Relaxed surfaces of Ag8Au (I4/mmm)

Miller indices refer to the conventional cell with roughly a = 9.0 Å, c = 4.0 Å. A slab's termination, or an adsorbate's site, needn't be the most stable one. Unless it was free, the lattice is the bulk crystal's, which may come from another functional.

A (301) slab (24 Ag and 3 Au atoms), relaxed in RPBE:
27
Lattice="8.9179 0 0 4.459 7.7382 0 0 0 19.2614" pbc="T T F"
Ag 2.98 1.722 7.199
Ag 5.938 1.722 7.199
Ag 8.918 1.718 7.219
Au 4.459 4.289 7.236
Ag 7.422 4.294 7.197
Ag 10.414 4.294 7.197
Ag 5.946 6.867 7.202
Ag 8.918 6.877 7.211
Ag 11.89 6.867 7.202
Au 0 0 9.631
Ag 2.967 0 9.631
Ag 5.951 0 9.631
Ag 1.492 2.576 9.626
Ag 7.426 2.576 9.626
Ag 5.951 5.162 9.635
Ag 8.918 5.162 9.611
Ag 11.885 5.162 9.635
Ag 4.459 2.576 9.65
Au 8.918 3.449 12.025
Ag 4.459 6.02 12.043
Ag 1.487 0.871 12.059
Ag 4.459 0.861 12.051
Ag 7.431 0.871 12.059
Ag 2.963 3.444 12.064
Ag 5.955 3.444 12.064
Ag 7.439 6.016 12.062
Ag 10.397 6.016 12.062

A (301) slab with O added as an adsorbate (24 Ag, 3 Au and 1 O atoms), relaxed in RPBE with the first 18 atoms held:
28
Lattice="8.9179 0 0 4.459 7.7382 0 0 0 19.2614" pbc="T T F"
Ag 2.98 1.722 5.949
Ag 5.938 1.722 5.949
Ag 7.422 4.294 5.947
Ag 10.414 4.294 5.947
Ag 8.918 1.718 5.969
Au 4.459 4.289 5.986
Ag 5.946 6.867 5.952
Ag 8.918 6.877 5.961
Ag 11.89 6.867 5.952
Au 0 0 8.381
Ag 2.967 0 8.381
Ag 5.951 0 8.381
Ag 1.492 2.576 8.376
Ag 4.459 2.576 8.4
Ag 7.426 2.576 8.376
Ag 5.951 5.162 8.385
Ag 8.918 5.162 8.361
Ag 11.885 5.162 8.385
Au 8.918 3.446 10.743
Ag 4.459 0.841 10.79
Ag 1.483 0.891 10.796
Ag 7.435 0.891 10.796
Ag 7.47 6.047 10.794
Ag 10.365 6.047 10.794
Ag 4.459 6.148 10.787
Ag 2.858 3.416 10.87
Ag 6.06 3.416 10.87
O 4.459 4.356 11.975

A (301) slab with O added as an adsorbate (24 Ag, 3 Au and 1 O atoms), relaxed in RPBE with the first 18 atoms held:
28
Lattice="8.9179 0 0 4.459 7.7382 0 0 0 19.2614" pbc="T T F"
Ag 2.98 1.722 5.949
Ag 5.938 1.722 5.949
Ag 7.422 4.294 5.947
Ag 10.414 4.294 5.947
Ag 8.918 1.718 5.969
Au 4.459 4.289 5.986
Ag 5.946 6.867 5.952
Ag 8.918 6.877 5.961
Ag 11.89 6.867 5.952
Au 0 0 8.381
Ag 2.967 0 8.381
Ag 5.951 0 8.381
Ag 1.492 2.576 8.376
Ag 4.459 2.576 8.4
Ag 7.426 2.576 8.376
Ag 5.951 5.162 8.385
Ag 8.918 5.162 8.361
Ag 11.885 5.162 8.385
Ag 4.459 0.857 10.789
Ag 2.995 3.462 10.792
Ag 5.922 3.462 10.792
Au 8.917 3.598 10.812
Ag 4.459 5.995 10.771
Ag 7.454 6.038 10.782
Ag 10.381 6.038 10.782
Ag 1.578 0.799 10.851
Ag 7.339 0.799 10.851
O 8.918 1.835 11.963
